Relaxed structures: Ru(0001) on SnO2(110) (rutile structure)

The metal film is strained to fit the substrate, and the learned potential PET-MAD placed it. DFT then relaxed the substrate's upper half and the film's two nearest planes, with the rest of the film rigid.

The substrate's slab alone (36 O and 18 Sn atoms), relaxed in r2SCAN+rVV10:
54
Lattice="-6.7118 3.1974 0 -6.7118 -6.3949 0 0 0 28.4464" pbc="T T F"
O -10.069 -3.197 5.5
O -3.357 -3.197 5.5
O -3.357 0 5.5
O -7.956 -4.796 6.657
O -5.468 -4.796 6.657
Sn -10.068 -1.599 6.673
O -7.956 -1.599 6.657
O -5.468 -1.599 6.657
Sn -3.356 -1.599 6.673
O -7.956 1.599 6.657
O -5.468 1.599 6.657
Sn -3.356 1.599 6.673
Sn -6.712 -3.198 6.886
Sn -6.712 0 6.886
Sn 0 0 6.886
O -10.067 -3.198 8.12
O -3.355 -3.198 8.12
O -3.355 0 8.12
O -6.712 -3.197 8.879
O -6.712 0 8.879
O 0 0 8.879
O -8.764 -4.796 10.178
Sn -6.712 -4.796 10.178
Sn -10.068 -3.197 10.178
Sn -3.356 -3.197 10.178
O -11.371 -1.599 10.178
O -8.764 -1.599 10.178
Sn -6.712 -1.599 10.178
O -4.66 -1.599 10.178
O -2.052 -1.599 10.178
Sn -3.356 0 10.178
Sn -6.712 1.599 10.178
O -4.66 1.599 10.178
O -6.712 -3.197 11.476
O -6.712 0 11.476
O 0 0 11.476
O -10.069 -3.198 12.235
O -3.357 -3.198 12.235
O -3.357 0 12.235
Sn -6.713 -3.198 13.468
Sn -6.713 0 13.468
Sn -0.001 0 13.468
O -7.957 -4.796 13.697
O -5.469 -4.796 13.698
Sn -10.069 -1.599 13.682
O -7.957 -1.599 13.697
O -5.469 -1.599 13.698
Sn -3.357 -1.599 13.682
O -7.957 1.599 13.697
O -5.469 1.599 13.698
Sn -3.357 1.599 13.682
O -10.068 -3.197 14.854
O -3.357 -3.197 14.854
O -3.357 0 14.854

The strained film alone (40 Ru atoms), relaxed in r2SCAN+rVV10:
40
Lattice="-6.7118 3.1974 0 -6.7118 -6.3949 0 0 0 28.4464" pbc="T T F"
Ru -8.178 -5.609 17.204
Ru -5.493 -4.969 17.204
Ru -10.191 -3.69 17.204
Ru -7.507 -3.051 17.204
Ru -4.822 -2.411 17.204
Ru -2.137 -1.772 17.204
Ru -9.52 -1.132 17.204
Ru -6.835 -0.493 17.204
Ru -4.151 0.147 17.204
Ru -6.164 2.065 17.204
Ru -6.646 -6.03 19.241
Ru -8.659 -4.112 19.241
Ru -5.975 -3.473 19.241
Ru -3.29 -2.833 19.241
Ru -10.673 -2.193 19.241
Ru -7.988 -1.554 19.241
Ru -5.304 -0.914 19.241
Ru -2.619 -0.275 19.241
Ru -7.317 1.004 19.241
Ru -4.632 1.643 19.241
Ru -8.184 -5.607 21.354
Ru -5.499 -4.968 21.354
Ru -10.197 -3.688 21.354
Ru -7.512 -3.049 21.354
Ru -4.828 -2.409 21.354
Ru -2.143 -1.77 21.354
Ru -9.526 -1.13 21.354
Ru -6.841 -0.491 21.354
Ru -4.156 0.148 21.354
Ru -6.17 2.067 21.354
Ru -6.617 -6.033 23.481
Ru -8.631 -4.115 23.481
Ru -5.946 -3.475 23.481
Ru -3.262 -2.836 23.481
Ru -10.645 -2.196 23.481
Ru -7.96 -1.557 23.481
Ru -5.275 -0.917 23.481
Ru -2.59 -0.278 23.481
Ru -7.289 1.001 23.481
Ru -4.604 1.641 23.481
